Relaxed crystal structures

TiV2O5 (C2/c), relaxed in PBE:
{"group": "C2/c", "cell": {"a": 10.083, "b": 5.028, "c": 7.168, "beta": 112.18}, "sites": [["V", "8f", 0.1267, -0.0096, 0.2184], ["Ti", "4b", 0, 0.5, 0], ["O", "4e", 0, 0.3118, 0.25], ["O", "8f", 0.0812, 0.8404, 0.4458], ["O", "8f", 0.1922, 0.3475, 0.661]]}

Cr2TiO6 (P42/mnm), relaxed in PBE:
{"group": "P4_2/mnm", "cell": {"a": 4.526, "c": 8.747}, "sites": [["Ti", "2a", 0, 0, 0], ["Cr", "4e", 0, 0, 0.3322], ["O", "4f", 0.3093, 0.3093, 0], ["O", "8j", 0.2992, 0.2992, 0.3311]]}

Cr2TiO6 (C2/c), relaxed in PBE:
{"group": "C2/c", "cell": {"a": 14.11, "b": 5.304, "c": 5.381, "beta": 101.51}, "sites": [["Ti", "4e", 0, 0.8789, 0.25], ["Cr", "8f", 0.1685, 0.3803, 0.5857], ["O", "8f", 0.0717, 0.8719, 0.9702], ["O", "8f", 0.2373, 0.3753, 0.3091], ["O", "8f", 0.0999, 0.38, 0.8638]]}

Cr2TiO6 (Fddd), relaxed in PBE:
{"group": "Fddd", "origin": 1, "cell": {"a": 5.305, "b": 15.937, "c": 9.316}, "sites": [["Ti", "8a", 0, 0, 0], ["Cr", "16f", 0, 0.3333, 0], ["O", "16g", 0, 0, 0.2128], ["O", "32h", -0.0026, 0.3348, 0.2085]]}

CrTiO4 (P2/c), relaxed in PBE:
{"group": "P2/c", "cell": {"a": 5.363, "b": 5.351, "c": 5.391, "beta": 120.39}, "sites": [["Ti", "2e", 0, 0.8845, 0.25], ["Cr", "2f", 0.5, 0.6136, 0.25], ["O", "4g", 0.2168, 0.8751, 0.0429], ["O", "4g", 0.7082, 0.3837, 0.5422]]}

CrTiO4 (P2/c), relaxed in PBE:
{"group": "P2/c", "cell": {"a": 4.471, "b": 5.46, "c": 4.913, "beta": 88.47}, "sites": [["Ti", "2e", 0, 0.1657, 0.25], ["Cr", "2f", 0.5, 0.6521, 0.25], ["O", "4g", 0.2749, 0.3807, 0.4235], ["O", "4g", 0.2323, 0.8747, 0.4091]]}

CrTi2O6 (C2/c), relaxed in PBE:
{"group": "C2/c", "cell": {"a": 14.274, "b": 5.355, "c": 5.438, "beta": 101.6}, "sites": [["Cr", "4e", 0, 0.8867, 0.25], ["Ti", "8f", 0.1651, 0.3847, 0.5818], ["O", "8f", 0.0689, 0.8852, 0.9754], ["O", "8f", 0.2352, 0.3748, 0.3032], ["O", "8f", 0.0932, 0.3764, 0.8599]]}

CrTi2O6 (C2/c), relaxed in PBE:
{"group": "C2/c", "cell": {"a": 5.355, "b": 16.116, "c": 5.441, "beta": 119.78}, "sites": [["Cr", "4e", 0, 0.9628, 0.25], ["Ti", "4e", 0, 0.2967, 0.25], ["Ti", "4e", 0, 0.6273, 0.25], ["O", "8f", 0.7931, 0.9616, 0.8385], ["O", "8f", 0.7891, 0.2933, 0.8319], ["O", "8f", 0.7843, 0.6239, 0.8281]]}

TiVO4 (I41md), relaxed in PBE:
{"group": "I4_1md", "cell": {"a": 6.505, "c": 5.888}, "sites": [["V", "4a", 0, 0, 0.017], ["Ti", "4a", 0, 0, 0.5162], ["O", "8b", 0, 0.298, 0.0488], ["O", "8b", 0, 0.3027, 0.5392]]}

MnTiO4 (I41md), relaxed in PBE:
{"group": "I4_1md", "cell": {"a": 6.427, "c": 5.834}, "sites": [["Mn", "4a", 0, 0, 0], ["Ti", "4a", 0, 0, 0.4977], ["O", "8b", 0, 0.3022, 0.0003], ["O", "8b", 0, 0.3068, 0.4887]]}
